Relaxed crystal structures

Pb3SnTe4 (R3m), relaxed in r2SCAN+rVV10:
{"group": "R3m", "cell": {"a": 9.133, "c": 11.23}, "sites": [["Sn", "3a", 0, 0, 0], ["Pb", "9b", 0.166, 0.834, 0.3451], ["Te", "3a", 0, 0, 0.5178], ["Te", "9b", 0.1641, 0.8359, 0.8529]]}

GeSi3Te4 (R3m), relaxed in r2SCAN+rVV10:
{"group": "R3m", "cell": {"a": 8.192, "c": 10.539}, "sites": [["Ge", "3a", 0, 0, 0], ["Si", "9b", 0.1658, 0.8342, 0.3283], ["Te", "3a", 0, 0, 0.5283], ["Te", "9b", 0.1687, 0.8313, 0.8612]]}
